Relaxed surfaces of O2Sr2K5 (Cmcm)

Miller indices refer to the conventional cell with roughly a = 5.1 Å, b = 140.4 Å, c = 5.1 Å. A slab's termination, or an adsorbate's site, needn't be the most stable one. Unless it was free, the lattice is the bulk crystal's, which may come from another functional.

A (010) slab (20 K, 8 O and 8 Sr atoms), relaxed in r2SCAN with the first 26 atoms held:
36
Lattice="5.0984 0 0 0 5.1062 0 0 0 81.8191" pbc="T T F"
O 1.275 0 13.029
Sr 3.824 0 13.04
Sr 1.275 2.553 13.004
O 3.824 2.553 13.079
O 1.275 2.553 15.439
Sr 1.275 0 15.596
Sr 3.824 2.553 15.608
O 3.824 0 15.671
K 3.824 0 18.673
K 1.275 2.553 21.539
K 3.824 0 24.479
K 1.275 2.553 27.393
K 3.824 0 30.306
K 1.275 2.553 33.225
K 3.824 0 36.15
K 1.275 2.553 39.057
K 3.824 0 41.979
K 1.275 2.553 44.906
K 3.824 0 47.807
K 1.275 2.553 50.734
K 3.824 0 53.655
K 1.275 2.553 56.563
K 3.824 0 59.488
K 1.275 2.553 62.406
K 3.824 0 65.319
K 1.275 2.553 68.234
O 1.275 0 7.919
Sr 3.824 0 7.866
Sr 1.275 2.553 7.852
O 3.824 2.553 7.934
Sr 1.275 0 10.425
O 3.824 0 10.417
O 1.275 2.553 10.367
Sr 3.824 2.553 10.43
K 3.824 0 71.132
K 1.275 2.553 74.144

A (010) slab (20 K, 8 O and 8 Sr atoms), relaxed in r2SCAN with the first 29 atoms held:
36
Lattice="5.0984 0 0 0 5.1062 0 0 0 81.9558" pbc="T T F"
K 1.275 0 13.634
K 3.824 2.553 16.547
K 1.275 0 19.466
K 3.824 2.553 22.39
K 1.275 0 25.298
K 3.824 2.553 28.22
K 1.275 0 31.146
K 3.824 2.553 34.048
K 1.275 0 36.974
K 3.824 2.553 39.896
K 1.275 0 42.804
K 3.824 2.553 45.728
K 1.275 0 48.647
K 3.824 2.553 51.56
K 1.275 0 54.475
K 3.824 2.553 57.414
K 1.275 0 60.28
O 1.275 0 63.282
Sr 1.275 2.553 63.345
Sr 3.824 0 63.357
O 3.824 2.553 63.514
Sr 1.275 0 65.913
O 3.824 0 65.924
O 1.275 2.553 65.874
Sr 3.824 2.553 65.949
O 1.275 0 68.531
Sr 3.824 0 68.542
Sr 1.275 2.553 68.506
O 3.824 2.553 68.582
K 1.275 0 7.752
K 3.824 2.553 10.726
O 1.275 2.553 70.938
Sr 1.275 0 71.101
Sr 3.824 2.553 71.113
O 3.824 0 71.179
K 3.824 0 74.242
